Relaxed structures from a DFT study of these cases:
- the reaction Al* + F* + HI(g) → AlI* + HF(g) at a top Al atom (originally bonded to 3 O and 3 F) on fluorinated α-Al2O3(0001), with 15.3 F per nm²
- the reaction AlI* + 2 F* → Al vacancy + AlF2I(g) at a top Al atom (originally bonded to 3 O and 3 F) on fluorinated α-Al2O3(0001), with 15.3 F per nm²
- the reaction Al* + 3 F* → Al vacancy + AlF3(g) at a top Al atom (originally bonded to 3 O and 3 F) on fluorinated α-Al2O3(0001), with 15.3 F per nm²
- the reaction Al* + 3 F* + HI(g) → Al vacancy + AlF2I(g) + HF(g) at a top Al atom (originally bonded to 3 O and 3 F) on fluorinated α-Al2O3(0001), with 15.3 F per nm²
- gaseous AlF2I
- the reaction Al* + F* + SiI4(g) → AlI* + SiFI3(g) at a top Al atom (originally bonded to 3 O and 3 F) on fluorinated α-Al2O3(0001), with 15.3 F per nm²
- the reaction Al* + 3 F* + SiI4(g) → Al vacancy + AlF2I(g) + SiFI3(g) at a top Al atom (originally bonded to 3 O and 3 F) on fluorinated α-Al2O3(0001), with 15.3 F per nm²
- a top Al atom (originally bonded to 3 O and 3 F) carrying 1 I (the surface has 1 F fewer) on fluorinated α-Al2O3(0001), with 15.3 F per nm²

They can include metastable forms and reference structures, such as a clean host or a free molecule. Learned potentials proposed many of the starting structures, and made any amorphous part.

A slab (Al42F41IO42), relaxed in r2SCAN+rVV10 with the first 28 atoms held:
126
Lattice="12.5758 0 0 -6.2879 10.891 0 0 0 25" pbc="T T F"
F 10.91 0.639 6
F 1.387 1.123 6.001
F 3.873 1.349 6.001
F 6.419 2.195 6.001
F 9.472 2.679 6
F -0.618 2.905 6
F 1.928 3.751 6
F 4.981 4.235 6
F 7.466 4.461 6
F -2.563 5.307 6
F 0.489 5.791 6
F 2.975 6.017 6
F 5.521 6.863 6
F -4.002 7.347 6
F -1.516 7.573 6
F 1.03 8.419 6.001
F 4.082 8.903 6
F 6.568 9.129 6
F -3.462 9.975 6
F -0.409 10.459 6
F 2.077 10.684 6
Al 5.391 1.038 6.824
Al 0.899 2.593 6.824
Al 8.984 4.149 6.824
Al 4.492 5.705 6.824
Al 0.001 7.261 6.824
Al -4.491 8.817 6.824
Al 3.594 10.373 6.824
Al 6.289 3.632 7.149
Al 0.9 9.854 7.148
Al 2.693 0.517 7.158
Al 10.783 2.073 7.157
Al 1.796 5.186 7.151
Al -2.694 6.744 7.153
Al 5.39 8.298 7.153
O 4.277 0.075 8.066
O 6.779 0.56 8.06
O 9.606 0.924 8.062
O -0.202 1.625 8.086
O 2.282 2.102 8.078
O 5.114 2.481 8.059
O 7.872 3.192 8.062
O 10.372 3.668 8.063
O 0.624 4.032 8.063
O 3.381 4.741 8.061
O 5.881 5.225 8.06
O 8.704 5.597 8.065
O -1.111 6.299 8.063
O 1.386 6.778 8.061
O 4.212 7.144 8.058
O 6.973 7.864 8.072
O -3.105 8.343 8.07
O -0.275 8.701 8.056
O 2.481 9.413 8.058
O 4.984 9.888 8.073
O -4.771 10.263 8.089
Al 8.088 1.56 8.874
Al 3.595 3.111 8.873
Al -0.894 4.665 8.877
Al 7.182 6.23 8.879
Al 2.692 7.78 8.871
Al -1.785 9.333 8.873
Al 6.279 10.883 8.921
Al 5.399 1.039 9.416
Al 0.901 2.579 9.446
Al 8.981 4.158 9.419
Al 4.486 5.709 9.417
Al -0.002 7.257 9.418
Al -4.493 8.83 9.445
Al 3.591 10.369 9.422
O 8.361 0.115 10.232
O 11.186 0.489 10.234
O 3.884 1.689 10.223
O 6.697 2.042 10.235
O 9.186 2.521 10.226
O -0.626 3.227 10.234
O 2.208 3.597 10.238
O 4.713 4.084 10.233
O 7.465 4.789 10.238
O -2.288 5.157 10.234
O 0.209 5.626 10.234
O 2.958 6.329 10.227
O 5.795 6.707 10.226
O -1.522 7.896 10.228
O 1.3 8.26 10.229
O 3.788 8.721 10.21
O -0.672 10.287 10.212
O 1.124 0.943 10.339
O 8.296 7.196 10.251
O 6.569 9.454 10.295
O -3.191 9.83 10.28
Al 10.754 2.089 11.142
Al 0.905 9.853 11.147
Al 2.754 0.556 11.17
Al 6.298 3.638 11.155
Al 1.787 5.186 11.155
Al -2.691 6.744 11.161
Al 5.356 8.284 11.152
Al 8.073 1.556 11.469
Al 3.616 3.152 11.463
Al -0.903 4.666 11.472
Al 7.182 6.23 11.475
Al 2.676 7.77 11.463
Al -1.774 9.338 11.467
Al 6.229 10.886 11.565
F 5.052 9.728 12.226
F -2.139 10.878 12.242
F 7.049 0.397 12.297
F 9.581 1.248 12.299
F -0.552 1.525 12.298
F 2.607 1.999 12.301
F 5.12 2.812 12.301
F 7.603 3.029 12.302
F -1.966 3.535 12.288
F 0.613 4.344 12.301
F 3.11 4.607 12.301
F 6.159 5.068 12.304
F 8.697 5.926 12.313
F -1.378 6.134 12.305
F 1.639 6.624 12.296
F 4.18 7.423 12.288
F 6.639 7.669 12.314
F -2.774 8.173 12.316
F -0.263 9.013 12.294
F 2.212 9.246 12.294
I -4.799 10.371 13.572
